Relaxed structures: Pm-3m TbMg(110) on Fm-3m PbSe(110)

4 cells of TbMg(110) on 3 of PbSe(110), with [001] along [1-1-2]; the film is strained by −0.7% and −0.7% in the plane and +0.4% along its normal. The learned potential PET-MAD placed the film on the substrate, for up to three pairs of terminations. DFT then relaxed up to 6 Å on each side of the interface, with the rest of the substrate held and the rest of the film rigid, and the same atoms of each slab alone.

The interface (20 Mg, 33 Pb, 33 Se and 20 Tb atoms), relaxed in r2SCAN+rVV10:
106
Lattice="4.3452 6.145 0 -8.6904 6.145 0 0 0 48" pbc="T T F"
Se -0.003 2.987 6.548
Se -4.348 9.132 6.548
Se -0.003 9.132 6.548
Pb 0.002 0.197 6.586
Pb -4.344 6.342 6.586
Pb 0.002 6.342 6.586
Pb -2.175 3.083 8.491
Pb 2.17 3.083 8.491
Se -6.516 6.138 8.516
Se -2.171 6.138 8.516
Se 2.174 6.138 8.516
Pb -2.175 9.228 8.491
Pb 0.001 0.026 10.899
Se 0.002 3.039 10.9
Pb -4.344 6.171 10.899
Pb 0.001 6.171 10.899
Se -4.343 9.184 10.9
Se 0.002 9.185 10.9
Pb -2.173 3.072 12.981
Pb 2.173 3.073 12.981
Se -6.518 6.145 12.981
Se -2.173 6.145 12.981
Se 2.173 6.145 12.981
Pb -2.173 9.217 12.981
Pb 0 0 15.154
Se -4.345 3.072 15.154
Se 0 3.072 15.154
Pb -4.345 6.145 15.154
Pb 0 6.145 15.154
Se -4.345 9.217 15.154
Pb -2.173 3.072 17.327
Pb 2.173 3.073 17.327
Se -6.518 6.145 17.327
Se -2.173 6.145 17.327
Se 2.173 6.145 17.327
Pb -2.173 9.217 17.327
Pb 0 0 19.499
Se -4.345 3.072 19.499
Se 0 3.072 19.499
Pb -4.345 6.145 19.499
Pb 0 6.145 19.499
Se -4.345 9.217 19.499
Pb -2.173 3.072 21.672
Pb 2.173 3.073 21.672
Se -6.518 6.145 21.672
Se -2.173 6.145 21.672
Se 2.173 6.145 21.672
Pb -2.173 9.217 21.672
Pb 0.027 0.045 23.896
Se -0.019 3.051 23.864
Pb -0.071 6.194 23.916
Pb -4.351 6.208 23.963
Se -4.342 9.228 23.989
Se -0.012 9.213 23.958
Pb 2.138 3.196 25.95
Pb -2.221 3.366 25.921
Se 2.149 6.061 25.925
Se -6.445 6.104 26.001
Se -2.212 6.175 26.007
Pb -2.172 9.323 26.079
Pb -0.297 1.179 27.957
Pb 0.415 7.552 28.016
Pb -4.683 7.803 28.058
Se -0.21 4.163 28.746
Se -3.72 10.616 28.886
Se -4.105 4.28 29.23
Tb -6.177 5.898 30.407
Mg -2.824 6.2 30.446
Mg 1.293 2.748 30.456
Tb -1.993 2.861 30.573
Mg 3.59 5.92 30.713
Mg -1.024 8.719 30.701
Tb 0.407 5.824 30.828
Tb -4.289 8.976 31.027
Tb 0.217 1.312 33.304
Tb -4.09 4.382 33.266
Mg -0.889 4.326 33.372
Tb 2.397 4.358 33.404
Tb -1.969 7.404 33.375
Mg 1.315 7.505 33.395
Mg -2.95 10.612 33.353
Mg -5.265 7.299 33.452
Tb -1.938 2.819 36.08
Mg 1.321 2.819 36.08
Tb -6.283 5.891 36.08
Mg -3.024 5.891 36.08
Tb 0.235 5.891 36.08
Mg 3.494 5.891 36.08
Tb -4.11 8.964 36.08
Mg -0.852 8.964 36.08
Mg -0.846 4.351 38.717
Mg -5.191 7.424 38.717
Mg 1.327 7.424 38.717
Mg -3.018 10.496 38.717
Tb 0.238 1.278 38.81
Tb -4.107 4.351 38.81
Tb 2.411 4.351 38.81
Tb -1.935 7.423 38.81
Tb -1.928 2.812 41.332
Tb -6.273 5.884 41.332
Tb 0.245 5.884 41.332
Tb -4.1 8.957 41.332
Mg 1.335 2.813 41.495
Mg -3.01 5.885 41.495
Mg 3.507 5.885 41.495
Mg -0.838 8.958 41.495

The strained slab of Pm-3m TbMg(110) alone (20 Mg and 20 Tb atoms), relaxed in r2SCAN+rVV10:
40
Lattice="4.3452 6.145 0 -8.6904 6.145 0 0 0 24" pbc="T T F"
Mg 1.31 2.829 6.449
Mg -3.035 5.902 6.449
Mg 3.483 5.902 6.449
Mg -0.862 8.974 6.449
Tb -1.948 2.829 6.819
Tb -6.294 5.902 6.819
Tb 0.224 5.902 6.819
Tb -4.121 8.974 6.819
Tb 0.224 1.293 9.186
Tb -4.122 4.366 9.186
Tb 2.396 4.366 9.186
Tb -1.949 7.438 9.186
Mg -0.863 4.366 9.402
Mg -5.208 7.438 9.402
Mg 1.31 7.438 9.402
Mg -3.035 10.511 9.402
Tb -1.953 2.832 12.002
Mg 1.306 2.832 12.002
Tb -6.298 5.904 12.002
Mg -3.039 5.904 12.002
Tb 0.22 5.905 12.002
Mg 3.479 5.905 12.002
Tb -4.125 8.977 12.002
Mg -0.866 8.977 12.002
Mg -0.86 4.365 14.639
Mg -5.206 7.437 14.639
Mg 1.312 7.437 14.639
Mg -3.033 10.51 14.639
Tb 0.223 1.291 14.733
Tb -4.122 4.364 14.733
Tb 2.396 4.364 14.733
Tb -1.949 7.436 14.733
Tb -1.942 2.825 17.255
Tb -6.288 5.897 17.255
Tb 0.23 5.898 17.255
Tb -4.115 8.97 17.255
Mg 1.32 2.826 17.417
Mg -3.025 5.898 17.417
Mg 3.493 5.898 17.417
Mg -0.853 8.971 17.417
